Relaxed surfaces of Ba4Ir3O10 (Cmce)

Miller indices refer to the conventional cell with roughly a = 5.8 Å, b = 13.3 Å, c = 13.2 Å. A slab's termination, or an adsorbate's site, needn't be the most stable one. Unless it was free, the lattice is the bulk crystal's, which may come from another functional.

A (113) slab (32 Ba, 24 Ir and 80 O atoms, net moment 15.8 μB), relaxed in r2SCAN with the first 54 atoms held:
136
Lattice="7.233 0 0 -0.3161 20.6941 0 0 0 29.2688" pbc="T T F"
O 1.782 2.04 12.113
O 4.426 15.057 12.096
O 4.518 0.566 12.207
O 5.578 18.603 12.212
Ba 1.796 8.716 12.542
Ba 6.756 14.095 12.527
O 3.043 5.982 12.573
Ba 4.252 3.429 12.793
Ir 2.622 0.371 12.938
Ir 6.08 10.718 12.938
O 0.744 11.472 12.876
O 4.184 9.964 12.999
Ba 0.676 18.007 13.082
Ba 5.404 7.341 13.348
Ba 3.131 12.721 13.333
O 1.884 15.455 13.303
O 0.725 0.176 13.668
O 6.582 2.833 13.663
O 0.502 6.379 13.779
O 3.145 19.397 13.762
Ir 1.15 2.127 14.04
O 1.89 3.95 14.269
O 5.603 12.139 14.315
Ba 4.284 16.969 14.29
Ir 2.303 5.882 14.407
O 6.92 9.609 14.432
O 3.099 1.473 14.582
O 6.756 15.899 14.687
O 2.935 7.763 14.837
Ir 0.319 11.49 14.862
Ba 5.57 0.403 14.979
O 4.252 5.233 14.954
O 0.731 13.422 14.999
Ir 1.472 15.245 15.229
O 2.12 10.993 15.49
O 6.393 18.669 15.506
O 3.273 14.538 15.606
O 1.896 17.196 15.6
Ba 6.723 4.651 15.936
Ba 4.45 10.031 15.921
O 0.738 1.917 15.966
Ba 1.63 20.059 16.187
Ir 3.775 6.654 16.331
O 5.671 7.408 16.27
Ir 0 17.001 16.331
O 1.878 5.9 16.392
Ba 5.603 13.943 16.475
Ba 3.099 3.277 16.742
Ba 0.826 8.656 16.726
O 6.811 11.39 16.696
O 5.337 16.806 17.062
O 3.96 19.463 17.057
O 5.429 2.315 17.173
O 0.84 15.332 17.156
O 5.597 0.861 7.941
O 4.606 3.341 7.931
O 0.434 15.845 8.154
Ir 6.388 2.658 8.42
O 1.599 13.15 8.392
Ba 3.111 8.551 8.529
O 6.627 18.612 8.453
Ir 5.375 19.875 8.602
O 4.18 6.201 8.753
O 0.748 1.814 8.903
O 6.826 4.571 8.863
O 5.267 9.91 9.05
Ba 1.815 17.938 9.079
Ba 4.026 12.859 9.394
Ir 1.058 14.647 9.387
O 2.99 15.473 9.442
Ir 4.939 4.45 9.531
Ba 6.513 7.344 9.489
Ba 3.156 1.672 9.553
O 6.534 13.895 9.723
O 4.029 19.321 9.759
Ba 0.376 11.418 10.01
Ba 5.436 16.581 10.035
O 1.675 7.01 10.235
O 3.033 4.27 10.296
O 2.824 10.449 10.311
O 5.556 2.792 10.5
Ir 3.469 6.202 10.647
O 0.695 16.122 10.838
O 4.228 8.023 10.863
Ir 4.667 9.95 10.973
O 1.915 13.671 11.06
Ba 6.908 0.573 11.23
O 5.404 5.57 11.21
O 1.822 19.969 11.277
O 5.274 11.844 11.437
O 3.093 17.459 11.391
O 6.575 9.296 11.54
Ir 2.604 15.534 11.453
Ba 0.664 4.488 11.552
Ir 3.757 19.308 11.796
Ir 5.781 18.758 17.473
O 3.28 8.076 17.729
Ba 1.958 12.883 17.716
Ir 0.018 1.838 17.816
O 4.58 5.528 17.831
O 6.446 20.607 17.878
Ba 2.947 16.799 18.039
O 0.484 18.097 17.991
O 4.451 11.802 18.059
O 0.707 3.701 18.208
Ir 5.188 7.422 18.296
O 1.927 1.249 18.431
O 5.627 9.349 18.406
Ir 6.385 11.17 18.622
O 4.298 14.58 18.769
O 7.031 6.923 18.958
O 0.947 10.362 19.034
O 6.822 13.102 18.973
Ba 4.418 0.791 19.233
Ba 2.246 5.954 19.258
O 3.321 3.477 19.546
O 5.509 18.745 19.51
Ir 4.915 12.922 19.738
Ba 6.699 15.7 19.715
O 6.865 1.899 19.827
Ba 3.342 10.028 19.78
Ir 1.563 2.725 19.882
Ba 5.829 4.513 19.875
O 4.588 7.462 20.218
Ba 0.491 20.128 20.19
O 3.029 12.801 20.406
O 1.874 15.558 20.366
O 5.675 11.171 20.516
Ba 6.744 8.821 20.74
Ir 4.164 18.192 20.667
Ir 3.466 14.714 20.849
O 2.911 19.454 20.816
O 1.023 4.222 20.877
O 2.188 1.527 21.115
O 5.248 14.031 21.338
O 4.258 16.511 21.328

A (115) slab (40 Ba, 30 Ir and 100 O atoms, net moment 18 μB), relaxed in r2SCAN with the first 64 atoms held:
170
Lattice="7.233 0 0 -2.9378 29.6117 0 0 0 27.6873" pbc="T T F"
O 4.11 25.163 11.648
O 2.721 27.64 11.727
Ba 1.979 1.643 11.85
Ir 1.987 15.702 11.794
Ba -0.793 24.127 11.846
O 0.84 4.127 11.892
O 4.45 0.511 11.991
Ba 1.63 8.95 12.033
O 5.337 5.583 12.139
O 3.936 14.945 12.177
Ba 2.815 22.605 12.316
O 0.422 11.485 12.403
Ir 3.461 29.362 12.368
O 2.619 17.434 12.643
O -1.971 28.587 12.573
O 3.96 8.171 12.743
O -0.629 19.324 12.672
Ir 5.761 7.396 12.948
O 1.568 25.273 12.913
Ba -0.826 14.153 13
O -1.946 21.814 13.138
O 6.824 1.563 13.177
O 0.477 6.636 13.325
Ba 0.36 27.808 13.283
O 4.088 3.019 13.423
Ba 2.949 5.503 13.466
Ba 2.783 12.631 13.469
Ir 0.003 21.056 13.522
O -0.731 9.118 13.589
O 5.113 11.596 13.668
O 1.562 15.264 13.73
Ir 4.927 1.206 13.844
Ir 3.458 16.012 13.844
O 5.355 16.76 13.957
O 1.804 20.428 14.019
O 0.415 22.906 14.099
Ir -0.319 10.968 14.166
Ba 4.134 19.393 14.218
Ba 3.968 26.521 14.221
O 2.829 29.005 14.264
Ba 6.557 4.216 14.404
O -0.793 25.388 14.363
O 3.031 0.849 14.51
O 1.63 10.211 14.549
Ba 0.51 17.871 14.687
Ir 1.156 24.628 14.74
O 5.349 6.751 14.774
O 2.957 23.853 14.945
O 0.313 12.7 15.015
O 4.298 14.59 15.044
O 1.655 3.437 15.114
Ir 3.456 2.662 15.319
O -0.738 20.539 15.285
Ba 4.102 9.419 15.372
O 2.981 17.079 15.51
O 1.58 26.441 15.549
O 5.405 1.902 15.696
Ba -1.946 23.074 15.655
Ba 0.643 0.769 15.838
Ba 0.477 7.897 15.841
O -1.156 27.897 15.795
Ir 4.93 16.322 15.893
O 4.196 4.384 15.96
O 2.807 6.861 16.04
O 3.23 10.648 7.347
O 0.358 26.575 7.77
O 4.038 18.835 7.905
O 2.169 5.518 8.33
O 2.875 21.439 8.339
O 1.565 17.794 8.522
Ba 0.892 7.686 8.635
Ir 3.288 17.261 8.647
Ba 3.992 23.951 8.648
O 5.913 1.626 8.698
O 1.544 12.552 8.758
Ir 4.349 20.445 8.839
O 1.262 2.916 8.882
Ir 2.464 10.65 8.899
O 4.86 16.257 8.875
Ba 0.316 22.011 8.872
Ir 0.971 25.356 8.916
Ba 0.168 15.146 8.989
O -0.724 24.353 9.026
Ir 0.392 1.317 9.165
O 2.795 26.299 9.223
Ba 1.483 28.787 9.448
O 1.968 0.324 9.506
O 3.074 8.833 9.454
O -0.401 5.265 9.63
Ba 4.28 6.462 9.743
Ba 3.842 13.66 9.669
O -1.246 19.733 9.728
O 0.597 10.316 9.821
O 2.492 15.818 9.819
Ir 1.56 4.595 9.876
O 4.891 21.969 10.102
O 1.795 24.014 10.24
Ba -2.014 27.328 10.172
O -0.995 12.896 10.292
O 3.284 4.004 10.44
O 3.867 29.566 10.377
Ir 0.832 12.129 10.553
O 1.854 6.374 10.826
O 2.713 11.319 10.868
Ba 5.515 3.044 11.022
O 6.401 7.795 11.027
Ba 1.489 19.006 10.959
O 0.33 26.753 10.996
Ir 2.231 25.834 11.113
Ba 5.261 10.276 11.174
O 1.4 13.852 11.313
Ba 5.135 17.46 11.299
O 0.179 16.363 11.351
Ir 0.001 5.948 11.487
Ir -1.547 20.722 11.453
O 0.429 21.526 11.525
O 3.895 19.925 11.593
O 3.022 12.099 16.094
O -0.745 10.498 16.162
Ir 1.231 11.302 16.234
Ir -0.317 26.076 16.2
O -0.495 15.661 16.336
Ba 1.782 14.564 16.389
O -1.716 18.172 16.375
Ba 1.656 21.748 16.513
Ir 4.686 6.19 16.575
O 6.587 5.271 16.691
Ba 5.428 13.018 16.729
O 0.516 24.229 16.66
Ba 1.402 28.981 16.665
O 4.204 20.705 16.819
O -2.171 25.65 16.862
Ir -1.148 19.895 17.134
O 3.633 28.021 17.248
O 3.05 2.459 17.31
O 5.122 8.01 17.447
O 0.679 19.129 17.395
Ba 1.698 4.696 17.515
O 2.025 10.055 17.586
Ir -1.876 27.429 17.811
O 4.425 16.206 17.868
O -0.914 21.708 17.866
Ba 2.637 25.562 17.945
O 0.93 12.291 17.959
Ba 3.075 18.365 18.018
O 0.085 26.759 18.057
O 0.654 2.089 18.181
Ba 5.434 3.238 18.239
O 3.843 23.191 18.233
Ir 2.23 1.095 18.522
O 4.122 5.725 18.464
O 0.408 7.671 18.661
Ba -0.484 16.878 18.698
Ir 5.946 6.668 18.771
Ba -0.632 10.013 18.815
Ir 2.568 11.579 18.848
O 2.057 15.767 18.812
Ir 4.453 21.375 18.788
O -1.578 29.109 18.805
O -1.86 19.472 18.929
O 3.942 0.786 18.989
Ba 2.925 8.073 19.039
Ir 3.629 14.764 19.041
Ba -1.208 24.338 19.052
O 5.352 14.23 19.165
O 4.041 10.585 19.348
O -2.485 26.507 19.357
O 2.879 13.189 19.783
O 6.559 5.449 19.918
O 3.687 21.377 20.34

A (115) slab (40 Ba, 30 Ir and 100 O atoms, net moment 17.1 μB), relaxed in r2SCAN with the first 62 atoms held:
170
Lattice="7.233 0 0 -2.9378 29.6117 0 0 0 27.5597" pbc="T T F"
O 5.033 20.954 11.623
O 5.578 8.444 11.793
O -0.003 26.903 11.863
O 3.982 28.792 11.892
O 1.339 17.639 11.963
O 1.884 5.13 12.133
Ir 3.14 16.865 12.168
Ba 3.785 23.622 12.22
O 5.603 1.67 12.359
O 4.202 11.032 12.397
Ba 0.676 7.665 12.503
O 5.089 16.105 12.545
O 1.466 12.488 12.643
Ir 0.319 0.913 12.742
Ba 0.327 14.972 12.686
Ba 0.161 22.099 12.689
O 3.88 18.587 12.809
O 2.491 21.064 12.888
O -1.06 24.733 12.951
Ir 2.306 10.675 13.064
Ir 0.837 25.481 13.064
O 2.12 0.285 13.239
O 2.733 26.228 13.177
O 0.731 2.763 13.319
Ba 4.284 6.378 13.441
Ir 4.292 20.436 13.386
Ba 1.513 28.862 13.438
O 3.145 8.862 13.484
O -0.477 5.245 13.583
Ba 3.936 13.684 13.624
O 0.409 10.318 13.73
O -0.991 19.679 13.769
Ba -2.112 27.339 13.908
Ir 1.472 4.485 13.96
O 2.727 16.22 13.995
O 3.273 3.71 14.165
O 4.925 22.169 14.235
O -0.967 12.905 14.334
O 1.676 24.058 14.264
O 6.811 0.396 14.505
Ir 0.834 12.131 14.539
Ba 1.48 18.888 14.592
O 0.359 26.548 14.73
O 1.896 6.298 14.769
Ba 5.603 2.931 14.875
O 2.783 11.37 14.916
O 6.393 7.754 15.015
Ba 5.254 10.238 15.058
Ba 5.088 17.365 15.061
Ir 2.309 25.791 15.113
O 1.574 13.853 15.18
O 0.186 16.33 15.26
O 3.868 19.998 15.322
Ir 0 5.94 15.435
Ir -1.469 20.746 15.435
O 0.428 21.494 15.549
O 4.11 25.163 15.611
O 2.721 27.64 15.69
Ba 1.979 1.643 15.813
Ir 1.987 15.702 15.757
Ba -0.793 24.127 15.81
O 0.84 4.127 15.856
O 0.088 4.479 6.655
O 1.684 28.972 6.964
O 0.614 18.455 7.861
O -0.955 21.732 7.871
Ba 0.572 1.82 8.008
Ir 0.882 5.131 8.04
O -0.713 8.946 7.979
Ir -0.529 19.774 8.093
Ba -2.135 24.26 8.278
O 2.683 0.699 8.416
Ir 4.53 0.138 8.507
O 2.756 6.057 8.469
O 5.497 12.174 8.544
Ir 5.522 10.344 8.556
Ba 1.736 8.491 8.768
O 4.116 14.617 8.914
Ba 1.698 15.961 8.925
O 4.954 19.802 8.868
O 3.618 29.169 9.014
Ba 1.264 22.972 9.066
O 0.024 25.47 9.073
Ir -1.138 13.908 9.168
Ba 5.293 6.871 9.295
O 0.717 13.409 9.283
O 5.247 1.86 9.428
O 3.741 22.279 9.441
O 1.732 3.995 9.505
O 4.079 9.668 9.566
Ir -1.609 21.453 9.743
O 0.631 6.284 9.88
O -0.763 15.71 9.986
Ba -1.187 28.359 10.014
Ba 2.937 12.473 10.145
Ir 2.513 5.595 10.348
O 3.711 17.247 10.273
O 0.302 20.985 10.413
O -1.101 23.292 10.392
O -2.447 25.747 10.412
Ba 2.416 26.879 10.367
Ba 2.667 19.78 10.463
O 1.326 29.45 10.577
Ir 6.11 0.603 10.689
Ir 4.577 15.399 10.684
O 0.781 1.373 10.787
O 4.36 4.962 10.834
O 3.029 7.477 10.851
Ir -0.578 25.148 10.965
Ba 6.749 3.91 11.167
O 1.812 9.984 11.182
Ba -1.06 18.406 11.201
Ba 3.18 2.436 11.327
O 5.242 13.593 11.252
Ba -0.641 11.302 11.447
O 2.667 15.053 11.354
O 1.348 24.435 11.365
Ir 3.771 9.219 11.546
O 4.47 0.493 16.083
O 5.339 5.616 16.077
Ba 1.522 8.963 16.085
O 3.877 14.976 16.22
O 0.286 11.605 16.252
Ba 2.765 22.541 16.266
Ir 3.425 29.341 16.369
O 2.673 17.381 16.596
O -0.691 19.297 16.611
O -2.038 28.6 16.645
O 3.917 8.157 16.722
O 1.674 25.434 16.835
Ir 5.737 7.347 17.002
O 6.595 1.543 17.1
Ba -0.922 13.99 17.135
O -1.986 21.813 17.14
O 4.47 3.145 17.182
Ba 2.948 5.396 17.212
O 0.418 6.542 17.309
Ir -0.059 20.952 17.551
Ba 0.37 27.718 17.573
Ba 2.543 12.594 17.728
O 1.568 15.233 17.677
O 1.697 20.172 17.785
Ir 4.714 1.381 17.937
O -0.877 8.961 17.855
O 5.241 16.818 17.858
Ir 3.511 15.988 17.981
Ba 4.072 19.295 18.134
Ba 3.797 26.346 18.145
O 2.626 29.057 18.134
O 5.072 11.24 18.167
O 0.505 22.647 18.302
Ba 0.487 17.745 18.422
O 1.51 10.103 18.543
Ba 6.416 4.345 18.552
Ir -0.347 10.68 18.561
O -0.799 24.951 18.599
O 4.997 6.626 18.671
O 3.129 0.6 18.838
O 4.12 14.495 18.856
O 0.167 12.367 19.005
O 2.894 23.822 18.982
Ir 1.049 24.367 19.018
Ba 3.939 9.061 19.146
O -0.857 20.326 19.201
Ir 2.834 2.431 19.301
O 2.934 17.158 19.31
O 1.67 3.769 19.413
O 1.506 26.063 19.512
Ba -1.918 22.823 19.566
O 4.704 2.266 19.709
